Relaxed structures: I41/amd LuPO4(100) on Fd-3m Ge(111)

2 cells of LuPO4(100) on 6 of Ge(111), with [010] along [1-21]; the film is strained by +3.3% and +1.5% in the plane and −0.8% along its normal. The learned potential PET-MAD placed the film on the substrate, for up to three pairs of terminations. DFT then relaxed up to 6 Å on each side of the interface, with the rest of the substrate held and the rest of the film rigid, and the same atoms of each slab alone.

The strained slab of I41/amd LuPO4(100) alone (24 Lu, 96 O and 24 P atoms), relaxed in r2SCAN+rVV10:
144
Lattice="0 6.9296 0 -12.0024 0 0 0 0 33.6" pbc="T T F"
O -7.742 2.439 7.302
O -1.741 2.439 7.302
O -8.271 5.903 7.303
O -2.27 5.903 7.303
O -6.215 0.167 8.392
O -0.214 0.167 8.392
O -9.797 1.246 8.392
O -3.796 1.246 8.392
P -8.785 2.439 8.4
P -2.784 2.439 8.4
O -9.797 3.632 8.391
O -3.796 3.632 8.391
O -6.216 4.711 8.391
O -0.214 4.711 8.391
P -7.228 5.904 8.4
P -1.226 5.904 8.4
Lu -11.865 2.439 8.528
Lu -5.864 2.439 8.528
Lu -10.149 5.903 8.528
Lu -4.148 5.903 8.528
O -7.856 2.44 9.677
O -1.855 2.44 9.677
O -8.157 5.902 9.677
O -2.156 5.902 9.677
O -11.261 2.439 10.625
O -5.26 2.439 10.625
O -10.752 5.904 10.625
O -4.751 5.904 10.625
O -6.724 0.187 11.797
O -0.723 0.187 11.797
O -9.289 1.226 11.797
O -3.287 1.226 11.797
P -10.247 2.438 11.803
Lu -7.269 2.439 11.803
P -4.246 2.438 11.803
Lu -1.268 2.439 11.803
O -9.291 3.652 11.8
O -3.289 3.652 11.8
O -6.722 4.691 11.8
O -0.721 4.691 11.8
P -11.767 5.905 11.803
Lu -8.743 5.904 11.803
P -5.766 5.905 11.803
Lu -2.742 5.904 11.803
O -11.215 2.434 13.004
O -5.214 2.434 13.004
O -10.798 5.909 13.003
O -4.797 5.909 13.003
O -7.796 2.44 13.943
O -1.795 2.44 13.943
O -8.216 5.903 13.944
O -2.215 5.903 13.944
O -6.302 0.195 15.138
O -0.301 0.195 15.138
O -9.712 1.22 15.139
O -3.711 1.22 15.139
Lu -11.766 2.438 15.137
P -8.773 2.44 15.136
Lu -5.764 2.438 15.137
P -2.772 2.44 15.136
O -9.715 3.658 15.135
O -3.713 3.658 15.135
O -6.298 4.684 15.135
O -0.297 4.684 15.135
Lu -10.248 5.905 15.137
P -7.239 5.903 15.137
Lu -4.246 5.905 15.137
P -1.238 5.903 15.137
O -7.798 2.444 16.33
O -1.797 2.444 16.33
O -8.215 5.899 16.33
O -2.213 5.899 16.33
O -11.217 2.438 17.271
O -5.216 2.438 17.271
O -10.797 5.905 17.27
O -4.796 5.905 17.27
O -6.714 0.193 18.462
O -0.713 0.193 18.462
O -9.299 1.22 18.461
O -3.297 1.22 18.461
P -10.24 2.438 18.464
Lu -7.247 2.44 18.463
P -4.238 2.438 18.464
Lu -1.246 2.44 18.463
O -9.303 3.66 18.465
O -3.302 3.66 18.465
O -6.711 4.685 18.465
O -0.71 4.685 18.465
P -11.774 5.905 18.463
Lu -8.765 5.902 18.464
P -5.773 5.905 18.463
Lu -2.764 5.902 18.464
O -11.215 2.434 19.657
O -5.214 2.434 19.657
O -10.798 5.909 19.657
O -4.797 5.909 19.657
O -7.796 2.44 20.596
O -1.795 2.44 20.596
O -8.216 5.903 20.598
O -2.215 5.903 20.598
O -6.304 0.186 21.809
O -0.303 0.186 21.809
O -9.71 1.228 21.809
O -3.709 1.228 21.809
Lu -11.736 2.443 21.817
P -8.757 2.44 21.803
Lu -5.735 2.443 21.817
P -2.756 2.44 21.803
O -9.712 3.65 21.807
O -3.71 3.65 21.807
O -6.302 4.692 21.809
O -0.301 4.692 21.809
Lu -10.275 5.909 21.817
P -7.256 5.903 21.805
Lu -4.273 5.909 21.817
P -1.254 5.903 21.805
O -7.759 2.441 22.986
O -1.758 2.441 22.986
O -8.256 5.901 22.986
O -2.255 5.901 22.986
O -11.146 2.439 23.959
O -5.144 2.439 23.959
O -10.866 5.903 23.96
O -4.864 5.903 23.96
Lu -7.148 2.442 25.108
Lu -1.146 2.442 25.108
Lu -8.863 5.905 25.109
Lu -2.862 5.905 25.109
O -6.791 0.166 25.244
O -0.79 0.166 25.244
O -9.222 1.245 25.248
O -3.221 1.245 25.248
P -10.226 2.439 25.241
P -4.224 2.439 25.241
O -9.222 3.632 25.248
O -3.221 3.632 25.248
O -6.791 4.709 25.247
O -0.789 4.709 25.247
P -11.788 5.903 25.24
P -5.787 5.903 25.24
O -11.262 2.438 26.343
O -5.261 2.438 26.343
O -10.754 5.905 26.344
O -4.753 5.905 26.344
